Relaxed crystal structures

NbO2 (I41/amd), relaxed in r2SCAN:
{"group": "I4_1/amd", "origin": 1, "cell": {"a": 4.014, "c": 8.803}, "sites": [["Nb", "4a", 0, 0, 0], ["O", "8e", 0, 0, 0.2442]]}

IrO2 (Pbcn), relaxed in r2SCAN:
{"group": "Pbcn", "cell": {"a": 4.262, "b": 5.604, "c": 5.274}, "sites": [["Ir", "4c", 0, 0.1412, 0.25], ["O", "8d", 0.2626, 0.3861, 0.4196]]}

MoO2 (I4/m), relaxed in r2SCAN:
{"group": "I4/m", "cell": {"a": 9.948, "c": 2.914}, "sites": [["Mo", "8h", 0.3358, 0.1834, 0], ["O", "8h", 0.1283, 0.1835, 0], ["O", "8h", 0.5443, 0.1637, 0]]}

ReO2 (Pbcn), relaxed in r2SCAN:
{"group": "Pbcn", "cell": {"a": 4.831, "b": 5.659, "c": 4.564}, "sites": [["Re", "4c", 0, 0.1069, 0.25], ["O", "8d", 0.2416, 0.3604, 0.4093]]}
